Relaxed surfaces of AlZnNiCu (F-43m)

Miller indices refer to the conventional cell with roughly a = 5.8 Å. A slab's termination, or an adsorbate's site, needn't be the most stable one. Unless it was free, the lattice is the bulk crystal's, which may come from another functional.

A (110) slab (4 Al, 4 Cu, 4 Ni and 4 Zn atoms), relaxed in r2SCAN:
16
Lattice="4.0929 0 0 0 5.7883 0 0 0 20.2794" pbc="T T F"
Al 0 0.052 6.969
Zn 0 2.863 6.999
Cu 2.046 4.395 7.121
Ni 2.046 1.393 7.22
Cu 0 1.413 9.107
Al 2.046 2.895 9.096
Ni 0 4.364 9.09
Zn 2.046 5.777 9.188
Zn 0 2.883 11.091
Al 0 0.001 11.183
Ni 2.046 1.47 11.19
Cu 2.046 4.307 11.173
Ni 0 4.287 13.059
Cu 0 1.501 13.159
Al 2.046 2.947 13.31
Zn 2.046 5.757 13.281

A (110) slab with H added as an adsorbate (8 Al, 8 Cu, 1 H, 8 Ni and 8 Zn atoms), relaxed in r2SCAN with the first 16 atoms held:
33
Lattice="4.0929 5.7883 0 -4.0929 5.7883 0 0 0 20.2794" pbc="T T F"
Al 0 0.052 5.719
Zn 0 2.863 5.749
Al 0 5.841 5.719
Zn 0 8.651 5.749
Cu -2.046 4.395 5.871
Cu 2.046 4.395 5.871
Ni -2.046 7.181 5.97
Ni 2.046 7.181 5.97
Al -2.046 2.895 7.846
Al 2.046 2.895 7.846
Ni 0 4.364 7.84
Ni 0 10.152 7.84
Cu 0 1.413 7.857
Zn -2.046 5.777 7.938
Zn 2.046 5.777 7.938
Cu 0 7.201 7.857
Zn 0.013 2.852 9.858
Cu -2.027 4.312 9.938
Cu 2.055 4.31 9.938
Al -4.082 5.783 9.887
Zn 0.013 8.696 9.878
Al 0.01 5.786 9.955
Ni -2.027 7.24 9.955
Ni 2.054 7.239 9.966
Ni 0.009 4.213 11.826
Cu 0.007 7.331 11.935
Ni 0.016 10.198 11.874
Cu 0.011 1.435 11.956
Zn 1.972 5.751 12.037
Al -2.045 2.937 12.066
Al 2.072 2.95 12.068
Zn -1.953 5.754 12.053
H -3.85 5.704 12.831

A (110) slab with H added as an adsorbate (8 Al, 8 Cu, 1 H, 8 Ni and 8 Zn atoms), relaxed in r2SCAN with the first 16 atoms held:
33
Lattice="4.0929 5.7883 0 -4.0929 5.7883 0 0 0 20.2794" pbc="T T F"
Al 0 0.052 5.719
Zn 0 2.863 5.749
Al 0 5.841 5.719
Zn 0 8.651 5.749
Cu -2.046 4.395 5.871
Cu 2.046 4.395 5.871
Ni -2.046 7.181 5.97
Ni 2.046 7.181 5.97
Al -2.046 2.895 7.846
Al 2.046 2.895 7.846
Ni 0 4.364 7.84
Ni 0 10.152 7.84
Cu 0 1.413 7.857
Zn -2.046 5.777 7.938
Zn 2.046 5.777 7.938
Cu 0 7.201 7.857
Zn 0.05 2.888 9.827
Cu -1.997 4.304 9.923
Al 0.042 5.779 9.923
Ni -2.016 7.252 9.941
Zn 0.038 8.679 9.864
Cu 2.109 4.307 9.953
Al -4.054 5.786 9.955
Ni 2.081 7.265 9.958
Ni 0.06 4.285 11.793
Cu 0.024 1.546 11.914
Cu 0.038 7.246 11.908
Ni 0.062 10.063 11.889
Zn -2.006 5.788 12.021
Zn 2.091 5.757 12.044
Al -2.008 2.958 12.067
Al -2.002 8.727 12.079
H -3.025 4.333 13.068
